Relaxed structures: P4/mmm SrNb4O6(001) on Fm-3m Cu(111)

5 cells of SrNb4O6(001) on 15 of Cu(111), with [2-10] along [3-41]; the film is strained by −0.4% and −4.1% in the plane and +1.3% along its normal. The learned potential PET-MAD placed the film on the substrate, for up to three pairs of terminations. DFT then relaxed up to 6 Å on each side of the interface, with the rest of the substrate held and the rest of the film rigid, and the same atoms of each slab alone.

The interface (90 Cu, 40 Nb, 60 O and 10 Sr atoms), relaxed in r2SCAN+rVV10:
200
Lattice="-2.5239 8.7432 0 -8.8338 -2.1858 0 0 0 40.96" pbc="T T F"
Cu -7.571 -1.462 6.679
Cu -8.833 0.724 6.679
Cu -6.309 0.724 6.679
Cu -3.785 0.724 6.679
Cu -1.261 0.724 6.679
Cu -10.095 2.909 6.679
Cu -7.571 2.909 6.679
Cu -5.047 2.909 6.679
Cu -2.523 2.909 6.679
Cu -8.833 5.095 6.679
Cu -6.309 5.095 6.679
Cu -3.785 5.095 6.679
Cu -7.571 7.281 6.679
Cu -5.047 7.281 6.679
Cu -2.523 7.281 6.679
Cu -8.834 -0.734 8.706
Cu -6.31 -0.734 8.706
Cu -3.786 -0.734 8.706
Cu -7.572 1.452 8.706
Cu -5.048 1.452 8.706
Cu -2.524 1.452 8.706
Cu -8.834 3.638 8.706
Cu -6.31 3.638 8.706
Cu -3.786 3.638 8.706
Cu -1.262 3.638 8.706
Cu -10.096 5.823 8.706
Cu -7.572 5.824 8.706
Cu -5.048 5.824 8.706
Cu -2.524 5.824 8.706
Cu -3.786 8.009 8.706
Cu -8.829 -2.184 10.739
Cu -7.567 0.002 10.739
Cu -5.043 0.002 10.739
Cu -2.519 0.002 10.739
Cu -8.829 2.188 10.739
Cu -6.305 2.188 10.739
Cu -3.781 2.188 10.739
Cu -1.257 2.188 10.739
Cu -10.091 4.374 10.739
Cu -7.567 4.374 10.739
Cu -5.043 4.374 10.739
Cu -2.519 4.374 10.739
Cu -8.829 6.559 10.739
Cu -6.305 6.559 10.739
Cu -3.781 6.559 10.739
Cu -7.568 -1.451 12.783
Cu -8.832 0.736 12.788
Cu -6.307 0.73 12.79
Cu -3.784 0.737 12.781
Cu -1.259 0.73 12.788
Cu -10.091 2.92 12.794
Cu -7.564 2.918 12.785
Cu -5.048 2.919 12.796
Cu -2.518 2.92 12.782
Cu -8.831 5.102 12.782
Cu -6.306 5.102 12.793
Cu -3.783 5.104 12.78
Cu -7.57 7.285 12.788
Cu -5.046 7.29 12.784
Cu -2.52 7.29 12.784
Cu -8.825 -0.725 14.819
Cu -6.292 -0.735 14.831
Cu -3.785 -0.718 14.81
Cu -5.043 1.449 14.833
Cu -7.558 1.464 14.825
Cu -2.508 1.465 14.814
Cu -8.808 3.638 14.825
Cu -3.77 3.648 14.816
Cu -1.25 3.646 14.838
Cu -10.079 5.838 14.815
Cu -7.569 5.813 14.828
Cu -5.027 5.83 14.823
Cu -2.523 5.829 14.822
Cu -3.771 8 14.824
Cu -6.301 3.642 14.851
Cu -7.549 -0.001 16.839
Cu -2.507 -0.007 16.823
Cu -3.762 2.186 16.832
Cu -10.074 4.362 16.807
Cu -6.288 6.554 16.806
Cu -5.031 -0.012 16.926
Cu -8.804 2.183 16.892
Cu -6.279 2.171 16.911
Cu -1.235 2.179 16.893
Cu -7.55 4.369 16.936
Cu -5.019 4.366 16.875
Cu -2.502 4.377 16.89
Cu -11.33 6.554 16.85
Cu -8.807 6.551 16.909
Cu -3.763 6.556 16.941
Sr -1.361 0.332 19.743
Sr -3.983 3.228 19.796
Sr -9.915 4.01 19.811
Sr -6.755 6.508 19.805
Sr -7.369 0.661 19.866
O -7.335 4.006 19.908
O -3.901 0.605 19.972
O -1.375 2.902 19.955
O -10.135 6.619 19.98
O -4.156 6.572 19.981
O -5.815 -0.738 21.635
O -5.723 2.116 21.588
O -8.604 2.319 21.698
Nb -7.077 3.643 21.722
O -2.66 4.757 21.702
Nb -4.297 0.571 21.807
Nb -1.292 3.201 21.817
O -5.553 4.942 21.821
Nb -4.041 6.266 21.83
Nb -9.855 6.692 21.846
O -8.725 -0.488 21.964
O -8.516 5.196 21.99
O -2.842 1.944 22.122
O -2.537 7.565 22.084
O -5.475 7.793 22.087
Sr -1.395 0.373 23.792
O -4.537 0.622 23.798
Sr -4.222 3.435 23.841
O -1.25 3.353 23.811
O -7.086 3.591 23.755
Sr -9.982 3.861 23.83
O -4.073 6.151 23.828
Sr -6.968 6.475 23.823
O -9.816 6.836 23.832
Sr -7.238 0.818 23.866
O -5.853 -0.703 25.747
O -8.752 -0.487 25.744
O -2.824 1.92 25.747
O -5.724 2.136 25.744
O -8.629 2.357 25.747
O -2.695 4.759 25.744
O -5.601 4.98 25.747
O -8.5 5.196 25.744
O -2.572 7.603 25.747
O -5.471 7.819 25.744
Nb -4.336 0.605 25.91
Nb -1.308 3.228 25.91
Nb -7.113 3.665 25.91
Nb -4.084 6.288 25.91
Nb -9.889 6.725 25.91
Nb -5.851 -0.704 27.892
Nb -8.753 -0.488 27.888
Nb -2.823 1.919 27.892
Nb -5.724 2.135 27.888
Nb -8.628 2.356 27.892
Nb -2.696 4.758 27.888
Nb -5.599 4.979 27.892
Nb -8.501 5.195 27.888
Nb -2.57 7.602 27.892
Nb -5.472 7.818 27.888
O -1.435 0.387 27.98
O -7.24 0.824 27.98
O -4.211 3.447 27.98
O -10.016 3.884 27.98
O -6.987 6.507 27.98
O -5.851 -0.706 30.04
O -8.752 -0.487 30.04
Nb -4.336 0.605 30.041
O -2.822 1.917 30.04
O -5.723 2.136 30.04
O -8.627 2.355 30.04
Nb -1.308 3.228 30.041
Nb -7.113 3.665 30.041
O -2.695 4.759 30.04
O -5.599 4.978 30.04
O -8.5 5.196 30.04
Nb -4.084 6.288 30.041
Nb -9.889 6.725 30.041
O -2.57 7.601 30.04
O -5.471 7.819 30.04
O -1.432 0.386 32.053
O -7.237 0.823 32.053
O -4.208 3.446 32.053
O -10.013 3.883 32.053
O -6.985 6.506 32.053
Nb -5.851 -0.706 32.248
Nb -2.823 1.917 32.248
Nb -8.628 2.354 32.248
Nb -5.599 4.977 32.248
Nb -2.57 7.6 32.248
Nb -8.748 -0.491 32.263
Nb -5.719 2.132 32.263
Nb -2.691 4.755 32.263
Nb -8.496 5.192 32.263
Nb -5.467 7.815 32.263
Nb -4.334 0.611 34.187
Nb -1.305 3.234 34.187
Nb -7.11 3.671 34.187
Nb -4.082 6.294 34.187
Nb -9.887 6.731 34.187
O -5.851 -0.702 34.327
O -8.749 -0.483 34.304
O -2.822 1.921 34.327
O -5.721 2.14 34.304
O -8.628 2.358 34.327
O -2.692 4.763 34.304
O -5.599 4.981 34.327
O -8.497 5.2 34.304
O -2.57 7.604 34.327
O -5.468 7.823 34.304

The strained slab of P4/mmm SrNb4O6(001) alone (40 Nb, 60 O and 10 Sr atoms), relaxed in r2SCAN+rVV10:
110
Lattice="-2.5239 8.7432 0 -8.8338 -2.1858 0 0 0 28" pbc="T T F"
O -3.972 0.618 6.834
O -1.329 2.961 6.831
O -7.342 3.948 6.786
O -4.188 6.538 6.843
O -10.111 6.675 6.844
Sr -1.412 0.351 6.996
Sr -7.406 0.701 6.99
Sr -4.02 3.276 6.957
Sr -9.925 4.029 6.987
Sr -6.816 6.483 6.985
O -5.835 -0.722 8.543
O -5.746 2.111 8.5
O -8.62 2.34 8.625
O -2.662 4.772 8.587
Nb -4.33 0.584 8.745
Nb -7.085 3.646 8.683
O -5.544 4.924 8.677
Nb -1.302 3.228 8.773
O -8.498 5.223 8.842
Nb -4.054 6.265 8.763
Nb -9.867 6.717 8.79
O -8.746 -0.483 8.864
O -2.849 1.95 8.943
O -2.547 7.579 8.898
O -5.487 7.798 8.939
O -4.512 0.629 10.699
O -1.288 3.348 10.721
O -7.086 3.615 10.662
O -4.071 6.176 10.722
O -9.829 6.809 10.736
Sr -1.425 0.381 10.894
Sr -4.218 3.444 10.946
Sr -10.008 3.893 10.935
Sr -6.984 6.503 10.926
Sr -7.248 0.829 10.962
O -5.86 -0.696 12.684
O -8.759 -0.479 12.681
O -2.831 1.927 12.684
O -5.73 2.144 12.681
O -8.636 2.364 12.684
O -2.701 4.767 12.681
O -5.607 4.987 12.684
O -8.507 5.204 12.681
O -2.579 7.61 12.684
O -5.478 7.827 12.681
Nb -4.343 0.613 12.847
Nb -1.314 3.236 12.847
Nb -7.119 3.673 12.847
Nb -4.091 6.296 12.847
Nb -9.896 6.733 12.847
Nb -5.858 -0.697 14.829
Nb -8.759 -0.481 14.825
Nb -2.829 1.927 14.829
Nb -5.731 2.142 14.825
Nb -8.634 2.364 14.829
Nb -2.702 4.765 14.825
Nb -5.606 4.987 14.829
Nb -8.507 5.202 14.825
Nb -2.577 7.609 14.829
Nb -5.478 7.825 14.825
O -1.441 0.394 14.918
O -7.246 0.831 14.918
O -4.217 3.454 14.918
O -10.023 3.891 14.918
O -6.994 6.514 14.918
O -5.858 -0.698 16.977
O -8.759 -0.479 16.977
Nb -4.343 0.612 16.978
O -2.829 1.925 16.977
O -5.73 2.144 16.977
O -8.634 2.362 16.977
Nb -1.314 3.235 16.978
Nb -7.119 3.672 16.978
O -2.701 4.767 16.977
O -5.605 4.985 16.977
O -8.506 5.204 16.977
Nb -4.091 6.295 16.978
Nb -9.896 6.732 16.978
O -2.577 7.608 16.977
O -5.478 7.827 16.977
O -1.439 0.394 18.99
O -7.244 0.831 18.99
O -4.215 3.454 18.99
O -10.02 3.891 18.99
O -6.991 6.514 18.99
Nb -5.858 -0.699 19.185
Nb -8.755 -0.484 19.2
Nb -2.829 1.924 19.185
Nb -5.726 2.139 19.2
Nb -8.634 2.361 19.185
Nb -2.697 4.762 19.2
Nb -5.606 4.984 19.185
Nb -8.502 5.199 19.2
Nb -2.577 7.607 19.185
Nb -5.474 7.822 19.2
Nb -4.341 0.619 21.124
Nb -1.312 3.242 21.124
Nb -7.117 3.679 21.124
Nb -4.088 6.302 21.124
Nb -9.893 6.739 21.124
O -8.756 -0.475 21.241
O -5.727 2.148 21.241
O -2.699 4.771 21.241
O -8.504 5.208 21.241
O -5.475 7.831 21.241
O -5.858 -0.694 21.265
O -2.829 1.929 21.265
O -8.634 2.366 21.265
O -5.606 4.989 21.265
O -2.577 7.612 21.265

The strained slab of P4/mmm SrNb4O6(001) alone (40 Nb, 60 O and 10 Sr atoms), relaxed in r2SCAN+rVV10:
110
Lattice="-2.5239 8.7432 0 -8.8338 -2.1858 0 0 0 28" pbc="T T F"
O -0.196 0.122 6.792
O -3.099 0.341 6.786
O -6.001 0.559 6.792
O -8.904 0.778 6.786
O -2.972 3.182 6.792
O -5.876 3.401 6.786
O -8.777 3.619 6.792
O -2.847 6.024 6.786
O -5.749 6.242 6.792
O -8.652 6.461 6.786
Nb -4.613 -0.972 6.887
Nb -1.584 1.651 6.887
Nb -7.389 2.088 6.887
Nb -4.36 4.711 6.887
Nb -10.165 5.148 6.887
Nb -0.195 0.12 8.825
Nb -6 0.557 8.825
Nb -2.971 3.18 8.825
Nb -8.776 3.617 8.825
Nb -5.747 6.24 8.825
Nb -3.098 0.34 8.86
Nb -8.903 0.777 8.86
Nb -5.875 3.4 8.86
Nb -2.846 6.023 8.86
Nb -8.651 6.46 8.86
O -7.515 -0.753 9.039
O -4.487 1.87 9.039
O -1.458 4.493 9.039
O -7.263 4.93 9.039
O -4.234 7.553 9.039
O -0.197 0.122 11.047
O -3.099 0.341 11.045
O -6.002 0.559 11.047
O -8.905 0.778 11.045
O -2.974 3.182 11.047
O -5.876 3.401 11.045
O -8.779 3.619 11.047
O -2.847 6.023 11.045
O -5.75 6.242 11.047
O -8.652 6.461 11.045
Nb -4.614 -0.971 11.059
Nb -1.585 1.652 11.059
Nb -7.39 2.089 11.059
Nb -4.361 4.712 11.059
Nb -10.166 5.149 11.059
O -7.516 -0.754 13.099
O -4.487 1.869 13.099
O -1.458 4.492 13.099
O -7.263 4.929 13.099
O -4.235 7.552 13.099
Nb -0.195 0.12 13.188
Nb -3.099 0.341 13.187
Nb -6 0.557 13.188
Nb -8.904 0.779 13.187
Nb -2.971 3.18 13.188
Nb -5.875 3.402 13.187
Nb -8.777 3.618 13.188
Nb -2.847 6.025 13.187
Nb -5.748 6.24 13.188
Nb -8.652 6.462 13.187
Nb -4.612 -0.971 15.168
Nb -1.584 1.651 15.168
Nb -7.389 2.089 15.168
Nb -4.36 4.712 15.168
Nb -10.165 5.149 15.168
O -0.196 0.12 15.332
O -3.099 0.341 15.33
O -6.001 0.558 15.332
O -8.904 0.779 15.33
O -2.973 3.181 15.332
O -5.875 3.401 15.33
O -8.777 3.618 15.332
O -2.846 6.024 15.33
O -5.749 6.241 15.332
O -8.651 6.462 15.33
Sr -7.508 -0.75 17.1
Sr -4.479 1.873 17.1
Sr -1.45 4.496 17.1
Sr -7.255 4.934 17.1
Sr -4.226 7.557 17.1
O -4.622 -0.979 17.307
O -1.593 1.644 17.307
O -7.398 2.081 17.307
O -4.37 4.704 17.307
O -10.175 5.141 17.307
Nb -4.614 -0.969 19.271
O -0.195 0.125 19.28
O -3.103 0.341 19.28
O -6.001 0.562 19.28
O -8.908 0.778 19.28
Nb -1.585 1.654 19.271
Nb -7.39 2.091 19.271
O -2.972 3.185 19.28
O -5.879 3.401 19.28
O -8.777 3.623 19.28
Nb -4.361 4.714 19.271
Nb -10.166 5.152 19.271
O -2.85 6.024 19.28
O -5.748 6.245 19.28
O -8.655 6.461 19.28
Sr -7.505 -0.744 20.964
Sr -4.476 1.879 20.964
Sr -1.448 4.502 20.964
Sr -7.253 4.939 20.964
Sr -4.224 7.562 20.964
O -4.628 -0.988 21.248
O -1.6 1.635 21.248
O -7.405 2.072 21.248
O -4.376 4.695 21.248
O -10.181 5.132 21.248
